Relaxed structures from a DFT study of C on S's site in free-standing monolayer MoSSe (Janus 2H)

They can include metastable forms and reference structures, such as a clean host or a free molecule. Learned potentials proposed many of the starting structures, and made any amorphous part.

A slab (CMo36S35Se36, charge +1, net moment 1 μB), relaxed in rev-vdW-DF2:
108
Lattice="19.416 0 0 -9.708 16.8147 0 0 0 19" pbc="T T F"
Se 0.005 1.876 7.808
Se 3.258 1.868 7.915
Se 6.481 1.87 7.945
Se 9.708 1.87 7.945
Se 12.934 1.87 7.942
Se 16.16 1.865 7.917
Se -1.628 4.707 7.891
Se 1.63 4.697 7.904
Se 4.858 4.671 7.946
Se 11.321 4.67 7.947
Se 14.554 4.672 7.935
Se -3.244 7.486 7.93
Se 0.002 7.492 7.922
Se 3.243 7.482 7.94
Se 6.473 7.471 7.948
Se 9.705 7.469 7.946
Se 12.938 7.472 7.94
Se -4.856 10.274 7.934
Se -1.618 10.282 7.93
Se 1.621 10.281 7.935
Se 4.856 10.274 7.941
Se 8.088 10.269 7.942
Se 11.324 10.269 7.938
Se -6.464 13.065 7.928
Se -3.23 13.076 7.932
Se 0.002 13.08 7.935
Se 3.234 13.076 7.938
Se 6.467 13.068 7.936
Se 9.707 13.069 7.929
Se -8.061 15.856 7.892
Se -4.836 15.874 7.924
Se -1.613 15.882 7.939
Se 1.615 15.882 7.941
Se 4.838 15.873 7.928
Se 8.069 15.863 7.908
Se 8.09 4.671 7.951
Mo 0.016 -0.001 9.578
Mo 6.474 -0.001 9.646
Mo 12.945 0.002 9.646
Mo -1.601 2.825 9.583
Mo 1.601 2.808 9.588
Mo 4.848 2.793 9.647
Mo 14.569 2.796 9.64
Mo -3.236 5.608 9.629
Mo -0.007 5.605 9.613
Mo 3.229 5.606 9.642
Mo 12.944 5.606 9.649
Mo -4.856 8.408 9.644
Mo -1.618 8.412 9.635
Mo 1.618 8.412 9.641
Mo -6.473 11.208 9.643
Mo -3.237 11.209 9.641
Mo 0 11.211 9.642
Mo 3.238 11.21 9.647
Mo 6.472 11.208 9.649
Mo 9.708 11.209 9.645
Mo -8.088 14.011 9.625
Mo -4.852 14.01 9.636
Mo -1.616 14.012 9.644
Mo 1.617 14.012 9.647
Mo 4.856 14.011 9.643
Mo 8.089 14.018 9.632
Mo -6.472 16.803 9.62
Mo 6.464 16.807 9.63
Mo 9.709 0.001 9.651
Mo 8.094 2.801 9.658
Mo 11.324 2.802 9.655
Mo 6.47 5.604 9.658
Mo 9.707 5.605 9.657
Mo 4.855 8.41 9.653
Mo 8.091 8.406 9.655
Mo 11.323 8.405 9.651
C -0.037 1.825 10.384
S 3.191 1.857 11.142
S 16.22 1.865 11.148
S 1.589 4.646 11.144
S 6.47 1.862 11.182
S 9.71 1.865 11.192
S 12.951 1.869 11.182
S -1.604 4.658 11.151
S 4.843 4.666 11.181
S 8.089 4.67 11.192
S 11.329 4.67 11.189
S 14.571 4.671 11.174
S -3.231 7.473 11.169
S -0.004 7.464 11.164
S 3.229 7.476 11.177
S 6.471 7.474 11.19
S 9.708 7.474 11.191
S 12.945 7.474 11.183
S -4.854 10.276 11.178
S -1.618 10.276 11.175
S 1.616 10.277 11.178
S 4.853 10.279 11.186
S 8.091 10.279 11.185
S 11.327 10.277 11.181
S -6.474 13.082 11.169
S -3.237 13.078 11.176
S -0.001 13.076 11.18
S 3.237 13.08 11.18
S 6.478 13.084 11.177
S 9.711 13.084 11.169
S -8.098 15.897 11.151
S -4.862 15.877 11.169
S -1.619 15.877 11.181
S 1.621 15.879 11.183
S 4.857 15.879 11.176
S 8.106 15.908 11.151

A slab (CMo36S35Se36), relaxed in rev-vdW-DF2:
108
Lattice="19.416 0 0 -9.708 16.8147 0 0 0 19" pbc="T T F"
Se 0 1.868 7.788
Se 3.264 1.858 7.917
Se 16.152 1.858 7.917
Se -1.623 4.7 7.917
Se 1.623 4.7 7.917
Se 0 7.493 7.944
Se -8.067 15.861 7.917
Se -4.836 15.87 7.944
Se 4.836 15.871 7.944
Se 8.067 15.861 7.917
Se 6.484 1.866 7.957
Se 9.708 1.869 7.967
Se 12.932 1.866 7.957
Se 4.857 4.672 7.954
Se 8.092 4.672 7.969
Se 11.325 4.672 7.969
Se 14.559 4.673 7.955
Se -3.24 7.485 7.957
Se 3.24 7.485 7.957
Se 6.474 7.474 7.968
Se 9.708 7.473 7.973
Se 12.942 7.474 7.969
Se -4.855 10.275 7.967
Se -1.619 10.282 7.961
Se 1.619 10.282 7.961
Se 4.855 10.275 7.967
Se 8.09 10.274 7.969
Se 11.326 10.274 7.969
Se -6.464 13.068 7.957
Se -3.231 13.074 7.961
Se 0 13.078 7.963
Se 3.231 13.074 7.961
Se 6.464 13.069 7.957
Se 9.708 13.075 7.954
Se -1.612 15.878 7.961
Se 1.612 15.878 7.961
Mo 0 0.029 9.579
Mo -1.593 2.788 9.579
Mo 1.593 2.788 9.579
Mo 4.849 2.794 9.648
Mo 14.567 2.794 9.649
Mo -3.227 5.605 9.649
Mo 0 5.612 9.634
Mo 3.227 5.605 9.648
Mo -8.085 14.021 9.648
Mo 8.085 14.02 9.648
Mo -6.466 16.811 9.634
Mo 6.466 16.811 9.634
Mo 9.708 -0.001 9.672
Mo 8.089 2.802 9.673
Mo 11.327 2.802 9.673
Mo 6.468 5.603 9.671
Mo 9.708 5.604 9.678
Mo 12.948 5.603 9.672
Mo -4.853 8.407 9.673
Mo -1.617 8.41 9.662
Mo 1.617 8.41 9.662
Mo 4.853 8.407 9.672
Mo 8.089 8.408 9.678
Mo 11.327 8.408 9.678
Mo -6.472 11.211 9.673
Mo -3.235 11.21 9.672
Mo 0 11.211 9.67
Mo 3.235 11.21 9.671
Mo 6.472 11.211 9.672
Mo 9.708 11.214 9.671
Mo -4.851 14.011 9.662
Mo -1.617 14.012 9.67
Mo 1.617 14.012 9.67
Mo 4.851 14.011 9.662
Mo -3.234 16.813 9.662
Mo 3.234 16.813 9.662
C 0 1.868 10.428
S 3.193 1.863 11.155
S 6.46 1.865 11.196
S 9.708 1.867 11.207
S 12.956 1.865 11.196
S 16.223 1.863 11.155
S -1.592 4.636 11.155
S 1.592 4.636 11.155
S 4.836 4.661 11.189
S 8.085 4.669 11.208
S 11.331 4.669 11.208
S 14.579 4.661 11.19
S -3.227 7.465 11.196
S 0 7.465 11.187
S 3.227 7.465 11.196
S 6.467 7.47 11.208
S 9.708 7.473 11.212
S 12.948 7.47 11.208
S -4.853 10.276 11.207
S -1.617 10.274 11.203
S 1.617 10.273 11.203
S 4.853 10.276 11.206
S 8.091 10.281 11.208
S 11.325 10.281 11.208
S -6.475 13.09 11.196
S -3.237 13.08 11.203
S 0 13.078 11.204
S 3.237 13.08 11.203
S 6.475 13.09 11.196
S 9.708 13.098 11.19
S -8.107 15.921 11.155
S -4.861 15.885 11.188
S -1.62 15.881 11.203
S 1.62 15.881 11.203
S 4.861 15.885 11.187
S 8.107 15.921 11.155

A slab (CMo36S35Se36, charge -1, net moment 1 μB), relaxed in rev-vdW-DF2:
108
Lattice="19.416 0 0 -9.708 16.8147 0 0 0 19" pbc="T T F"
Se 0.002 1.868 7.768
Se 3.249 1.865 7.94
Se 16.168 1.863 7.938
Se -1.62 4.685 7.939
Se 1.62 4.685 7.94
Se -8.079 15.873 7.939
Se 8.079 15.871 7.939
Se 6.476 1.865 7.98
Se 9.708 1.867 7.991
Se 12.94 1.865 7.98
Se 4.856 4.672 7.976
Se 8.09 4.669 7.992
Se 11.326 4.67 7.992
Se 14.561 4.672 7.976
Se -3.235 7.478 7.98
Se 0 7.483 7.969
Se 3.235 7.479 7.98
Se 6.471 7.474 7.992
Se 9.708 7.473 7.996
Se 12.945 7.474 7.992
Se -4.853 10.276 7.991
Se -1.618 10.279 7.987
Se 1.618 10.28 7.987
Se 4.853 10.276 7.991
Se 8.089 10.275 7.991
Se 11.327 10.276 7.991
Se -6.466 13.076 7.98
Se -3.233 13.076 7.987
Se 0 13.078 7.989
Se 3.232 13.077 7.987
Se 6.466 13.075 7.979
Se 9.708 13.076 7.974
Se -4.846 15.876 7.969
Se -1.616 15.878 7.987
Se 1.614 15.879 7.987
Se 4.846 15.876 7.968
Mo 0 0.074 9.603
Mo -1.554 2.765 9.601
Mo 1.553 2.766 9.605
Mo 3.234 0.003 9.657
Mo 6.469 -0.001 9.687
Mo 16.182 0.001 9.656
Mo 4.849 2.801 9.672
Mo 8.086 2.798 9.695
Mo 11.33 2.799 9.695
Mo 14.569 2.8 9.671
Mo -3.23 5.6 9.672
Mo -0.001 5.603 9.657
Mo 3.231 5.602 9.671
Mo 6.468 5.603 9.692
Mo 9.708 5.602 9.699
Mo 12.948 5.603 9.692
Mo -4.849 8.406 9.695
Mo -1.616 8.406 9.687
Mo 1.615 8.407 9.687
Mo 4.849 8.406 9.695
Mo 8.088 8.408 9.699
Mo 11.328 8.408 9.699
Mo -6.471 11.215 9.695
Mo -3.234 11.211 9.696
Mo 0 11.21 9.695
Mo 3.234 11.211 9.696
Mo 6.47 11.214 9.694
Mo 9.708 11.214 9.692
Mo -8.091 14.019 9.67
Mo -4.853 14.015 9.687
Mo -1.617 14.012 9.695
Mo 1.617 14.012 9.695
Mo 4.853 14.015 9.686
Mo 8.09 14.018 9.67
Mo -0.001 16.813 9.696
Mo 3.238 16.812 9.686
C 0 1.868 10.554
S 3.18 1.872 11.179
S 6.454 1.866 11.22
S 9.708 1.866 11.229
S 12.962 1.865 11.219
S 16.238 1.871 11.177
S -1.593 4.619 11.178
S 1.592 4.621 11.178
S 4.837 4.661 11.212
S 8.084 4.667 11.229
S 11.332 4.667 11.229
S 14.579 4.66 11.212
S -3.225 7.459 11.22
S -0.001 7.455 11.212
S 3.225 7.46 11.219
S 6.466 7.47 11.229
S 9.708 7.473 11.232
S 12.95 7.47 11.229
S -4.852 10.277 11.229
S -1.616 10.271 11.227
S 1.616 10.272 11.227
S 4.852 10.277 11.228
S 8.09 10.283 11.228
S 11.326 10.283 11.228
S -6.479 13.095 11.219
S -3.239 13.082 11.227
S 0 13.078 11.229
S 3.239 13.082 11.226
S 6.478 13.095 11.219
S 9.707 13.098 11.211
S -8.121 15.928 11.177
S -4.87 15.89 11.211
S -1.623 15.881 11.227
S 1.622 15.881 11.226
S 4.87 15.889 11.21
S 8.121 15.927 11.177

A slab (CMo36S35Se36, charge -2), relaxed in rev-vdW-DF2:
108
Lattice="19.416 0 0 -9.708 16.8147 0 0 0 19" pbc="T T F"
Se -0.001 1.869 7.749
Se 3.237 1.871 7.96
Se 6.472 1.863 7.997
Se 9.709 1.864 8.011
Se 12.945 1.863 8.001
Se 16.179 1.87 7.965
Se -1.621 4.67 7.964
Se 1.62 4.671 7.961
Se 4.857 4.673 7.993
Se 8.091 4.668 8.009
Se 11.326 4.668 8.01
Se 14.559 4.672 7.996
Se -3.231 7.475 7.999
Se 0 7.469 7.994
Se 3.231 7.476 7.998
Se 6.47 7.476 8.009
Se 9.708 7.473 8.015
Se 12.946 7.475 8.01
Se -4.851 10.277 8.011
Se -1.616 10.277 8.01
Se 1.616 10.277 8.01
Se 4.85 10.278 8.012
Se 8.087 10.277 8.01
Se 11.328 10.276 8.009
Se -6.468 13.081 7.997
Se -3.234 13.079 8.009
Se 0.001 13.078 8.013
Se 3.234 13.08 8.012
Se 6.467 13.082 8
Se 9.707 13.074 7.994
Se -8.093 15.879 7.962
Se -4.858 15.883 7.992
Se -1.617 15.878 8.009
Se 1.619 15.878 8.011
Se 4.858 15.883 7.997
Se 8.091 15.879 7.964
Mo 0 0.115 9.634
Mo -1.52 2.746 9.635
Mo 1.52 2.746 9.632
Mo 3.224 0.006 9.679
Mo 16.191 0.007 9.684
Mo 4.857 2.808 9.691
Mo 8.086 2.795 9.712
Mo 11.33 2.796 9.714
Mo 14.56 2.808 9.696
Mo 0 5.592 9.681
Mo 3.242 5.605 9.692
Mo 6.47 5.604 9.709
Mo 9.708 5.601 9.717
Mo 12.946 5.604 9.711
Mo 16.174 5.604 9.695
Mo -4.846 8.407 9.713
Mo -1.614 8.404 9.709
Mo 1.614 8.404 9.709
Mo 4.846 8.407 9.713
Mo 8.086 8.409 9.717
Mo 11.329 8.409 9.717
Mo -6.468 11.217 9.712
Mo -3.233 11.212 9.716
Mo 0 11.21 9.718
Mo 3.233 11.211 9.718
Mo 6.468 11.217 9.714
Mo 9.708 11.212 9.71
Mo -4.855 14.018 9.707
Mo -1.618 14.012 9.717
Mo 1.617 14.012 9.719
Mo 4.855 14.018 9.711
Mo 8.094 14.007 9.694
Mo 11.322 14.007 9.692
Mo -3.241 16.813 9.707
Mo 0 16.811 9.717
Mo 3.241 16.813 9.711
C 0.001 1.869 10.623
S 3.177 1.885 11.198
S 6.454 1.866 11.24
S 9.707 1.865 11.248
S 12.961 1.866 11.244
S 16.24 1.885 11.203
S -1.601 4.612 11.201
S 1.603 4.611 11.2
S 4.842 4.664 11.23
S 8.084 4.665 11.245
S 11.331 4.666 11.247
S 14.574 4.665 11.233
S 0 7.446 11.233
S -3.225 7.46 11.243
S 3.225 7.459 11.242
S 6.465 7.471 11.245
S 9.708 7.473 11.247
S 12.951 7.472 11.246
S -4.852 10.278 11.247
S -1.616 10.27 11.248
S 1.615 10.27 11.248
S 4.851 10.277 11.248
S 8.088 10.282 11.246
S 11.328 10.283 11.245
S -6.479 13.095 11.241
S -3.241 13.083 11.247
S 3.239 13.083 11.249
S 6.479 13.094 11.244
S 9.709 13.091 11.231
S -8.134 15.924 11.2
S -4.878 15.895 11.231
S -1.625 15.882 11.247
S 1.623 15.882 11.249
S 4.878 15.894 11.235
S 8.135 15.924 11.202
S -0.001 13.078 11.251
